Relaxed surfaces of Pd5CdS (P4/mmm)

Miller indices refer to the conventional cell with roughly a = 4.0 Å, c = 7.0 Å. A slab's termination, or an adsorbate's site, needn't be the most stable one. Unless it was free, the lattice is the bulk crystal's, which may come from another functional.

A (001) slab (4 Cd, 20 Pd and 4 S atoms), relaxed in RPBE:
28
Lattice="5.7106 0 0 0 5.7106 0 0 0 28.5759" pbc="T T F"
S 0 0 7.601
Pd 1.468 1.468 8.644
Pd 4.243 1.468 8.644
Pd 1.468 4.243 8.644
Pd 4.243 4.243 8.644
Cd 2.855 0 10.705
Cd 0 2.855 10.705
Pd 2.855 2.855 10.736
Pd 0 0 10.77
Pd 1.422 1.422 12.843
Pd 4.289 1.422 12.843
Pd 1.422 4.289 12.843
Pd 4.289 4.289 12.843
S 2.855 2.855 14.244
S 0 0 14.332
Pd 1.434 1.434 15.733
Pd 4.277 1.434 15.733
Pd 1.434 4.277 15.733
Pd 4.277 4.277 15.733
Pd 0 0 17.84
Pd 2.855 2.855 17.806
Cd 2.855 0 17.871
Cd 0 2.855 17.871
Pd 1.388 1.388 19.932
Pd 4.323 1.388 19.932
Pd 1.388 4.323 19.932
Pd 4.323 4.323 19.932
S 2.855 2.855 20.975

A (001) slab with O added as an adsorbate (8 Cd, 1 O, 40 Pd and 8 S atoms), relaxed in RPBE with the first 30 atoms held:
57
Lattice="5.7106 5.7106 0 -5.7106 5.7106 0 0 0 28.5759" pbc="T T F"
S 0 0 6.351
S 0 5.711 6.351
Pd -1.468 1.468 7.394
Pd 1.468 1.468 7.394
Pd -4.243 4.243 7.394
Pd -1.468 4.243 7.394
Pd 1.468 4.243 7.394
Pd 4.243 4.243 7.394
Pd -1.468 7.178 7.394
Pd 1.468 7.178 7.394
Pd 0 0 9.52
Pd -2.855 2.855 9.486
Cd 0 2.855 9.455
Pd 2.855 2.855 9.486
Cd -2.855 5.711 9.455
Pd 0 5.711 9.52
Cd 2.855 5.711 9.455
Cd 0 8.566 9.455
Pd -1.422 1.422 11.593
Pd 1.422 1.422 11.593
Pd -4.289 4.289 11.593
Pd -1.422 4.289 11.593
Pd 1.422 4.289 11.593
Pd 4.289 4.289 11.593
Pd -1.422 7.132 11.593
Pd 1.422 7.132 11.593
S -2.855 2.855 12.994
S 2.855 2.855 12.994
S 0 0 13.082
S 0 5.711 13.082
Pd -1.434 1.434 14.483
Pd 1.43 1.43 14.491
Pd -4.277 4.277 14.483
Pd -1.434 4.277 14.483
Pd 1.43 4.28 14.491
Pd 4.28 4.28 14.491
Pd -1.43 7.141 14.491
Pd 1.434 7.144 14.483
Pd 2.855 2.855 16.549
Pd 0 0 16.606
Pd -2.855 2.855 16.557
Cd -0.006 2.855 16.62
Cd -2.855 5.705 16.62
Pd 0 5.711 16.606
Cd 2.855 5.716 16.62
Cd 0.006 8.566 16.62
Pd -1.384 1.384 18.68
Pd 1.404 1.404 18.695
Pd -4.327 4.327 18.68
Pd -1.384 4.327 18.68
Pd 1.404 4.306 18.695
Pd 4.306 4.306 18.695
Pd -1.404 7.115 18.695
Pd 1.384 7.094 18.68
S -2.855 2.855 19.722
S 2.855 2.855 19.74
O 2.855 2.855 21.236

A (001) slab with O added as an adsorbate (8 Cd, 1 O, 40 Pd and 8 S atoms), relaxed in RPBE with the first 30 atoms held:
57
Lattice="5.7106 5.7106 0 -5.7106 5.7106 0 0 0 28.5759" pbc="T T F"
S 0 0 6.351
S 0 5.711 6.351
Pd -1.468 1.468 7.394
Pd 1.468 1.468 7.394
Pd -4.243 4.243 7.394
Pd -1.468 4.243 7.394
Pd 1.468 4.243 7.394
Pd 4.243 4.243 7.394
Pd -1.468 7.178 7.394
Pd 1.468 7.178 7.394
Pd 0 0 9.52
Pd -2.855 2.855 9.486
Cd 0 2.855 9.455
Pd 2.855 2.855 9.486
Cd -2.855 5.711 9.455
Pd 0 5.711 9.52
Cd 2.855 5.711 9.455
Cd 0 8.566 9.455
Pd -1.422 1.422 11.593
Pd 1.422 1.422 11.593
Pd -4.289 4.289 11.593
Pd -1.422 4.289 11.593
Pd 1.422 4.289 11.593
Pd 4.289 4.289 11.593
Pd -1.422 7.132 11.593
Pd 1.422 7.132 11.593
S -2.855 2.855 12.994
S 2.855 2.855 12.994
S 0 0 13.082
S 0 5.711 13.082
Pd -1.441 1.441 14.492
Pd 1.441 1.441 14.492
Pd -4.269 4.269 14.492
Pd -1.43 4.281 14.498
Pd 1.43 4.281 14.498
Pd 4.269 4.269 14.492
Pd -1.43 7.14 14.498
Pd 1.43 7.14 14.498
Pd 0 0 16.52
Pd -2.855 2.855 16.599
Cd 0 2.85 16.622
Pd 2.855 2.855 16.599
Cd -2.86 5.711 16.622
Pd 0 5.711 16.616
Cd 2.86 5.711 16.622
Cd 0 8.571 16.622
Pd -1.395 4.315 18.679
Pd 1.395 4.315 18.679
Pd -1.395 7.106 18.679
Pd 1.395 7.106 18.679
Pd -1.399 1.399 18.764
Pd 1.399 1.399 18.764
Pd -4.312 4.312 18.764
Pd 4.312 4.312 18.764
O 0 0 19.585
S -2.855 2.855 19.762
S 2.855 2.855 19.762

A (001) slab with OH added as an adsorbate (8 Cd, 1 H, 1 O, 40 Pd and 8 S atoms), relaxed in RPBE with the first 30 atoms held:
58
Lattice="5.7106 5.7106 0 -5.7106 5.7106 0 0 0 28.5759" pbc="T T F"
S 0 0 6.351
S 0 5.711 6.351
Pd -1.468 1.468 7.394
Pd 1.468 1.468 7.394
Pd -4.243 4.243 7.394
Pd -1.468 4.243 7.394
Pd 1.468 4.243 7.394
Pd 4.243 4.243 7.394
Pd -1.468 7.178 7.394
Pd 1.468 7.178 7.394
Pd 0 0 9.52
Pd -2.855 2.855 9.486
Cd 0 2.855 9.455
Pd 2.855 2.855 9.486
Cd -2.855 5.711 9.455
Pd 0 5.711 9.52
Cd 2.855 5.711 9.455
Cd 0 8.566 9.455
Pd -1.422 1.422 11.593
Pd 1.422 1.422 11.593
Pd -4.289 4.289 11.593
Pd -1.422 4.289 11.593
Pd 1.422 4.289 11.593
Pd 4.289 4.289 11.593
Pd -1.422 7.132 11.593
Pd 1.422 7.132 11.593
S -2.855 2.855 12.994
S 2.855 2.855 12.994
S 0 0 13.082
S 0 5.711 13.082
Pd -4.267 4.266 14.492
Pd -1.427 4.264 14.493
Pd 1.427 4.264 14.493
Pd -4.28 7.139 14.488
Pd -1.437 7.126 14.482
Pd 1.438 7.126 14.482
Pd 4.28 7.139 14.488
Pd -1.443 9.977 14.492
Pd 0.001 0.008 16.586
Cd -2.852 5.698 16.618
Pd 0.001 5.692 16.611
Cd 2.854 5.698 16.618
Pd -2.882 8.522 16.58
Cd 0.001 8.549 16.583
Pd 2.883 8.522 16.58
Cd 0.001 2.842 16.66
Pd -1.38 10.015 18.633
Pd 1.382 10.015 18.633
Pd -1.418 4.331 18.693
Pd 1.419 4.331 18.693
Pd -1.379 7.116 18.668
Pd 1.382 7.116 18.668
Pd -4.282 7.094 18.775
Pd 4.283 7.094 18.775
S -2.787 8.6 19.767
S 2.789 8.6 19.768
O 0.001 1.103 20.365
H 0 0.158 20.609

A (001) slab with OH added as an adsorbate (8 Cd, 1 H, 1 O, 40 Pd and 8 S atoms), relaxed in RPBE with the first 30 atoms held:
58
Lattice="5.7106 5.7106 0 -5.7106 5.7106 0 0 0 28.5759" pbc="T T F"
S 0 0 6.351
S 0 5.711 6.351
Pd -1.468 1.468 7.394
Pd 1.468 1.468 7.394
Pd -4.243 4.243 7.394
Pd -1.468 4.243 7.394
Pd 1.468 4.243 7.394
Pd 4.243 4.243 7.394
Pd -1.468 7.178 7.394
Pd 1.468 7.178 7.394
Pd 0 0 9.52
Pd -2.855 2.855 9.486
Cd 0 2.855 9.455
Pd 2.855 2.855 9.486
Cd -2.855 5.711 9.455
Pd 0 5.711 9.52
Cd 2.855 5.711 9.455
Cd 0 8.566 9.455
Pd -1.422 1.422 11.593
Pd 1.422 1.422 11.593
Pd -4.289 4.289 11.593
Pd -1.422 4.289 11.593
Pd 1.422 4.289 11.593
Pd 4.289 4.289 11.593
Pd -1.422 7.132 11.593
Pd 1.422 7.132 11.593
S -2.855 2.855 12.994
S 2.855 2.855 12.994
S 0 0 13.082
S 0 5.711 13.082
Pd -1.442 1.444 14.493
Pd -4.266 4.267 14.493
Pd -1.428 4.283 14.488
Pd 1.429 4.282 14.488
Pd 4.268 4.268 14.493
Pd -1.427 7.14 14.488
Pd 1.43 7.139 14.488
Pd -4.266 7.154 14.493
Pd -5.709 5.711 16.533
Pd -2.854 2.856 16.597
Cd 0.001 2.865 16.614
Cd -2.845 5.711 16.614
Pd 0.001 5.711 16.623
Cd 2.848 5.711 16.614
Pd -2.854 8.566 16.596
Cd 0.001 8.557 16.614
Pd -1.416 1.418 18.679
Pd 1.418 1.418 18.677
Pd -4.293 4.294 18.677
Pd -1.392 4.318 18.692
Pd 1.395 4.318 18.692
Pd 4.294 4.294 18.678
Pd -1.392 7.105 18.692
Pd 1.395 7.105 18.692
S -2.855 2.857 19.788
S 2.856 2.855 19.788
O 5.707 5.711 19.907
H 5.701 5.711 20.879

A (001) slab with OH added as an adsorbate (8 Cd, 1 H, 1 O, 40 Pd and 8 S atoms), relaxed in RPBE with the first 30 atoms held:
58
Lattice="5.7106 5.7106 0 -5.7106 5.7106 0 0 0 28.5759" pbc="T T F"
S 0 0 6.351
S 0 5.711 6.351
Pd -1.468 1.468 7.394
Pd 1.468 1.468 7.394
Pd -4.243 4.243 7.394
Pd -1.468 4.243 7.394
Pd 1.468 4.243 7.394
Pd 4.243 4.243 7.394
Pd -1.468 7.178 7.394
Pd 1.468 7.178 7.394
Pd 0 0 9.52
Pd -2.855 2.855 9.486
Cd 0 2.855 9.455
Pd 2.855 2.855 9.486
Cd -2.855 5.711 9.455
Pd 0 5.711 9.52
Cd 2.855 5.711 9.455
Cd 0 8.566 9.455
Pd -1.422 1.422 11.593
Pd 1.422 1.422 11.593
Pd -4.289 4.289 11.593
Pd -1.422 4.289 11.593
Pd 1.422 4.289 11.593
Pd 4.289 4.289 11.593
Pd -1.422 7.132 11.593
Pd 1.422 7.132 11.593
S -2.855 2.855 12.994
S 2.855 2.855 12.994
S 0 0 13.082
S 0 5.711 13.082
Pd -1.432 1.432 14.483
Pd -4.278 4.278 14.483
Pd -1.431 4.278 14.482
Pd 1.431 4.281 14.492
Pd -4.28 7.139 14.493
Pd -1.428 7.141 14.492
Pd 1.433 7.143 14.483
Pd -1.428 9.992 14.492
Pd -2.855 2.854 16.548
Pd -2.853 8.566 16.545
Cd -0.005 2.855 16.617
Pd -5.709 5.71 16.622
Cd -2.853 5.705 16.618
Pd 0.002 5.711 16.615
Cd 2.859 5.714 16.621
Cd 0.006 8.567 16.621
Pd -1.393 1.395 18.685
Pd 1.375 1.376 18.694
Pd -4.312 4.316 18.685
Pd -1.391 4.318 18.682
Pd 1.378 4.33 18.694
Pd -1.376 7.089 18.696
Pd 1.396 7.102 18.683
Pd -1.373 10.045 18.704
S -2.853 2.855 19.744
S 2.854 2.853 19.67
O -2.802 8.594 21.386
H 2.094 2.437 21.692
